Relaxed point defects in RhAsSe (R3)

Each is one defect in a periodic cell, named by the atoms that it adds and removes. Nearby atoms may have rearranged, and its site needn't be the most stable one. Unless it was free, the lattice is the bulk crystal's, which may come from another functional.

One As vacancy (As31Rh32Se32), relaxed in r2SCAN+rVV10:
95
Lattice="-8.4102 -4.8556 6.8733 0 9.7112 6.8733 -8.4102 4.8556 -6.8733" pbc="T T T"
Se -10.497 2.379 -2.13
Se -5.222 4.287 -2.13
Se -9.512 7.901 -2.13
As -7.319 1.751 -1.315
As -11.645 5.463 -1.315
As -6.267 7.353 -1.315
Se -8.41 4.856 -0.757
Rh -12.583 -0.01 0.022
Rh -6.349 3.596 -0.006
Rh -10.531 3.701 -0.006
Rh -2.11 3.675 0.022
Rh -8.35 7.27 -0.006
Rh -10.538 10.902 0.022
Se -12.631 2.425 0.541
Se -4.195 2.416 0.541
Se -8.405 9.726 0.541
Se -6.309 -0.083 1.324
Se -9.408 1.874 1.316
Se -13.738 5.505 1.324
Se -5.329 5.482 1.316
Se -10.493 7.211 1.316
Se -5.184 9.145 1.324
Se -14.75 -0.088 1.37
Se -0.959 1.837 1.37
Se -9.521 12.818 1.37
As -11.527 -0.646 2.142
As -3.127 -0.632 2.147
As -15.804 3.024 2.147
As -7.422 3.019 2.115
As -10.495 4.918 2.115
As -2.087 4.908 2.142
As -7.314 6.629 2.115
As -11.617 10.305 2.142
As -6.299 12.175 2.147
As -12.62 2.445 2.991
As -4.217 2.415 2.991
As -8.393 9.707 2.991
Rh -8.374 -2.432 3.447
Rh -10.56 1.175 3.447
Rh -6.327 1.248 3.442
Rh -2.197 1.197 3.449
Rh -14.685 1.304 3.449
Rh -4.148 4.834 3.447
Rh -12.576 4.856 3.442
Rh -8.41 4.856 3.394
Rh -14.74 8.468 3.447
Rh -6.327 8.463 3.442
Rh -2.117 8.531 3.447
Rh -10.522 8.558 3.447
Rh -8.349 12.066 3.449
As -8.421 0.008 3.916
As -12.603 7.289 3.916
As -4.207 7.27 3.916
Se -9.537 3.064 4.746
Se -6.295 4.775 4.746
Se -9.399 6.728 4.746
Se -10.502 -2.509 4.758
Se -5.212 -0.563 4.757
Se -14.702 4.795 4.757
Se -0.986 6.726 4.758
Se -13.742 10.349 4.758
Se -5.316 10.335 4.757
As -7.322 -3.078 5.556
As -11.634 0.573 5.558
As -6.295 2.487 5.552
As -11.519 4.208 5.552
As -3.089 4.205 5.558
As -15.824 7.88 5.556
As -7.417 7.871 5.552
As -10.507 9.789 5.558
As -2.084 9.764 5.556
Se -8.416 0.004 6.36
Se -12.609 7.286 6.36
Se -4.205 7.277 6.36
Rh -12.607 2.424 6.837
Rh -4.206 2.437 6.837
Rh -8.417 9.706 6.837
Rh -6.346 -1.248 6.885
Rh -8.366 2.42 6.886
Rh -10.541 6.035 6.886
Rh -14.728 6.12 6.885
Rh -6.323 6.111 6.886
Rh -4.156 9.695 6.885
Se -8.41 4.856 7.421
Se -10.505 2.345 8.201
Se -5.188 4.297 8.201
Se -9.537 7.925 8.201
As -7.31 1.797 9.015
As -11.609 5.432 9.015
As -6.311 7.338 9.015
As -8.41 4.856 9.866
Rh -8.403 0.006 10.276
Rh -12.614 7.274 10.276
Rh -4.214 7.287 10.276
Rh -8.41 4.856 13.716
